Relaxed crystal structures

(C4H3O2N2F)(C2H3OF3) (P21), relaxed in r2SCAN+rVV10:
{"group": "P2_1", "cell": {"a": 5.275, "b": 6.641, "c": 11.757, "beta": 101.92}, "sites": [["C", "2a", 0.0593, 0, 0.1823], ["C", "2a", 0.0795, 0.6399, 0.1493], ["C", "2a", 0.1915, 0.8251, 0.1988], ["C", "2a", 0.2315, 0.8959, 0.6385], ["C", "2a", 0.3067, 0.3359, 0.9351], ["C", "2a", 0.3024, 0.726, 0.5652], ["H", "2a", 0.0202, 0.9051, 0.6208], ["H", "2a", 0.1376, 0.143, 0.2171], ["H", "2a", 0.2667, 0.0339, 0.95], ["H", "2a", 0.2849, 0.6361, 0.8967], ["H", "2a", 0.3078, 0.0361, 0.6097], ["H", "2a", 0.4994, 0.9117, 0.7814], ["O", "2a", 0.1857, 0.4732, 0.1614], ["O", "2a", 0.3236, 0.8566, 0.7569], ["O", "2a", 0.4693, 0.8367, 0.0067], ["N", "2a", 0.1666, 0.1618, 0.9166], ["N", "2a", 0.1852, 0.5034, 0.8842], ["F", "2a", 0.2146, 0.7605, 0.451], ["F", "2a", 0.2025, 0.5488, 0.5898], ["F", "2a", 0.4351, 0.8167, 0.2595], ["F", "2a", 0.4378, 0.2005, 0.4183]]}

CaC2O2N2 (R3c), relaxed in r2SCAN+rVV10:
{"group": "R3c", "cell": {"a": 11.471, "c": 11.913}, "sites": [["Ca", "18b", 0.0058, 0.3597, 0], ["C", "18b", 0.1225, 0.0165, 0.1418], ["C", "18b", 0.1311, 0.0444, 0.8827], ["O", "18b", 0.1266, 0.4231, 0.8146], ["O", "18b", 0.1661, 0.4078, 0.5438], ["N", "18b", 0.0172, 0.1269, 0.6406], ["N", "18b", 0.0464, 0.1357, 0.384]]}

CaC2O2N2 (Cc), relaxed in r2SCAN+rVV10:
{"group": "Cc", "cell": {"a": 10.518, "b": 11.545, "c": 11.946, "beta": 141.43}, "sites": [["Ca", "4a", 0.4604, 0.8262, 0.6403], ["Ca", "4a", 0.5243, 0.8171, 0.3519], ["Ca", "4a", 0.0062, 0.3587, 0.015], ["C", "4a", 0.9665, 0.1127, 0.1263], ["C", "4a", 0.8329, 0.9296, 0.0386], ["C", "4a", 0.1777, 0.9555, 0.2607], ["C", "4a", 0.9384, 0.1063, 0.8516], ["C", "4a", 0.8756, 0.9107, 0.8087], ["C", "4a", 0.2033, 0.9775, 0.017], ["O", "4a", 0.3619, 0.9163, 0.3875], ["O", "4a", 0.4354, 0.7229, 0.1117], ["O", "4a", 0.1817, 0.3589, 0.9453], ["O", "4a", 0.3951, 0.9609, 0.1327], ["O", "4a", 0.3652, 0.7092, 0.8023], ["O", "4a", 0.2534, 0.3237, 0.7238], ["N", "4a", 0.801, 0.9556, 0.5202], ["N", "4a", 0.1569, 0.9285, 0.7464], ["N", "4a", 0.0192, 0.1183, 0.6559], ["N", "4a", 0.8015, 0.9812, 0.2641], ["N", "4a", 0.1403, 0.9113, 0.4794], ["N", "4a", 0.0769, 0.1138, 0.4387]]}

ZnC2O4N4H6 (Pc), relaxed in r2SCAN+rVV10:
{"group": "Pc", "cell": {"a": 6.518, "b": 5.007, "c": 8.949, "beta": 108.02}, "sites": [["Zn", "2a", -0.0094, 0.2176, 0.005], ["C", "2a", 0.1756, 0.1063, 0.325], ["C", "2a", 0.6937, 0.39, 0.7241], ["O", "2a", 0.0279, 0.0092, 0.2106], ["O", "2a", 0.236, 0.0008, 0.4616], ["O", "2a", 0.603, 0.4956, 0.0956], ["O", "2a", 0.8584, 0.4817, 0.8302], ["N", "2a", 0.1935, 0.4741, 0.1624], ["N", "2a", 0.2816, 0.3298, 0.3028], ["N", "2a", 0.6017, 0.1583, 0.7565], ["N", "2a", 0.713, 0.01, 0.8905], ["H", "2a", 0.1211, 0.3549, 0.6843], ["H", "2a", 0.3175, 0.4777, 0.6198], ["H", "2a", 0.3854, 0.4229, 0.398], ["H", "2a", 0.4932, 0.0611, 0.6664], ["H", "2a", 0.6165, 0.0125, 0.4599], ["H", "2a", 0.7542, 0.1749, 0.3588]]}

ZnC3O3N5H5 (Cc), relaxed in r2SCAN+rVV10:
{"group": "Cc", "cell": {"a": 9.452, "b": 9.374, "c": 7.844, "beta": 113.2}, "sites": [["Zn", "4a", 0.0001, 0.0876, -0.0004], ["C", "4a", 0.0308, 0.3573, 0.8279], ["C", "4a", 0.2758, 0.2197, 0.2597], ["C", "4a", 0.3125, 0.0143, 0.6742], ["O", "4a", 0.1713, 0.3396, 0.89], ["O", "4a", 0.1874, 0.3143, 0.2716], ["O", "4a", 0.2642, 0.1327, 0.6071], ["N", "4a", 0.2169, 0.0934, 0.175], ["N", "4a", 0.3651, 0.4183, 0.6506], ["N", "4a", 0.4309, 0.2451, 0.3338], ["N", "4a", 0.4461, 0.4035, 0.8494], ["N", "4a", 0.4678, 0.0137, 0.2503], ["H", "4a", 0.0417, 0.4348, 0.2476], ["H", "4a", 0.0444, 0.1535, 0.3749], ["H", "4a", 0.2961, 0.3303, 0.6046], ["H", "4a", 0.2962, 0.4936, 0.125], ["H", "4a", 0.3753, 0.347, 0.8951]]}

ZnC3O3N5H5 (Pna21), relaxed in r2SCAN+rVV10:
{"group": "Pna2_1", "cell": {"a": 10.69, "b": 9.201, "c": 8.16}, "sites": [["Zn", "4a", 0.0133, 0.1037, -0.0066], ["C", "4a", 0.2733, 0.2171, 0.9939], ["C", "4a", 0.1824, 0.2888, 0.215], ["C", "4a", 1.0126, 0.8339, 0.1408], ["O", "4a", 0.0446, 0.8929, 0.0006], ["O", "4a", 0.9828, 0.9272, 0.2548], ["O", "4a", 1.0088, 0.6997, 0.1604], ["N", "4a", 0.2904, 0.1436, 0.8544], ["N", "4a", 0.1633, 0.2093, 0.0787], ["N", "4a", 0.358, 0.2999, 0.0688], ["N", "4a", 0.2976, 0.3459, 0.211], ["N", "4a", 0.0995, 0.3133, 0.333], ["H", "4a", 0.2118, 0.1191, 0.7908], ["H", "4a", 0.3712, 0.159, 0.7874], ["H", "4a", 0.3502, 0.3727, 0.3112], ["H", "4a", 0.0351, 0.2359, 0.3628], ["H", "4a", 0.1236, 0.3791, 0.4267]]}
